Relaxed crystal structures

CsMnF4 (P4/mbm), relaxed in r2SCAN:
{"group": "P4/mbm", "cell": {"a": 5.656, "c": 6.345}, "sites": [["Mn", "2d", 0, 0.5, 0], ["Cs", "2b", 0, 0, 0.5], ["F", "4g", 0.234, 0.734, 0], ["F", "4f", 0, 0.5, 0.2888]]}

CuMnF4 (C2/m), relaxed in r2SCAN:
{"group": "C2/m", "cell": {"a": 6.767, "b": 6.563, "c": 3.299, "beta": 94.6}, "sites": [["Cu", "2a", 0, 0, 0], ["Mn", "2d", 0, 0.5, 0.5], ["F", "4g", 0, 0.2968, 0], ["F", "4i", 0.1999, 0, 0.4437]]}

MnCrF4 (C2/m), relaxed in r2SCAN:
{"group": "C2/m", "cell": {"a": 6.899, "b": 6.619, "c": 3.415, "beta": 95.24}, "sites": [["Cr", "2a", 0, 0, 0], ["Mn", "2d", 0, 0.5, 0.5], ["F", "4g", 0, 0.2999, 0], ["F", "4i", 0.2004, 0, 0.45]]}

CrVF4 (C2/m), relaxed in r2SCAN:
{"group": "C2/m", "cell": {"a": 6.907, "b": 6.58, "c": 3.348, "beta": 95.07}, "sites": [["Cr", "2a", 0, 0, 0], ["V", "2d", 0, 0.5, 0.5], ["F", "4g", 0, 0.3045, 0], ["F", "4i", 0.2019, 0, 0.4545]]}

CuMnF4 (I4/mcm), relaxed in r2SCAN:
{"group": "I4/mcm", "cell": {"a": 5.154, "c": 10.089}, "sites": [["Mn", "4a", 0, 0, 0.25], ["Cu", "4d", 0, 0.5, 0], ["F", "16l", 0.1864, 0.6864, 0.1319]]}

CuMnF4 (P21/c), relaxed in r2SCAN:
{"group": "P2_1/c", "cell": {"a": 4.942, "b": 5.199, "c": 5.336, "beta": 94.32}, "sites": [["Mn", "2a", 0, 0, 0], ["Cu", "2d", 0.5, 0, 0.5], ["F", "4e", 0.177, 0.1691, 0.3443], ["F", "4e", 0.3314, 0.6886, 0.3874]]}

MnVF4 (Cmmm), relaxed in r2SCAN:
{"group": "Cmmm", "cell": {"a": 6.812, "b": 6.825, "c": 3.275}, "sites": [["V", "2a", 0, 0, 0], ["Mn", "2c", 0.5, 0, 0.5], ["F", "4i", 0, 0.3026, 0], ["F", "4h", 0.1913, 0, 0.5]]}

CaCrF4 (I4/mcm), relaxed in r2SCAN:
{"group": "I4/mcm", "cell": {"a": 5.424, "c": 10.568}, "sites": [["Ca", "4a", 0, 0, 0.25], ["Cr", "4d", 0, 0.5, 0], ["F", "16l", 0.1836, 0.6836, 0.1301]]}
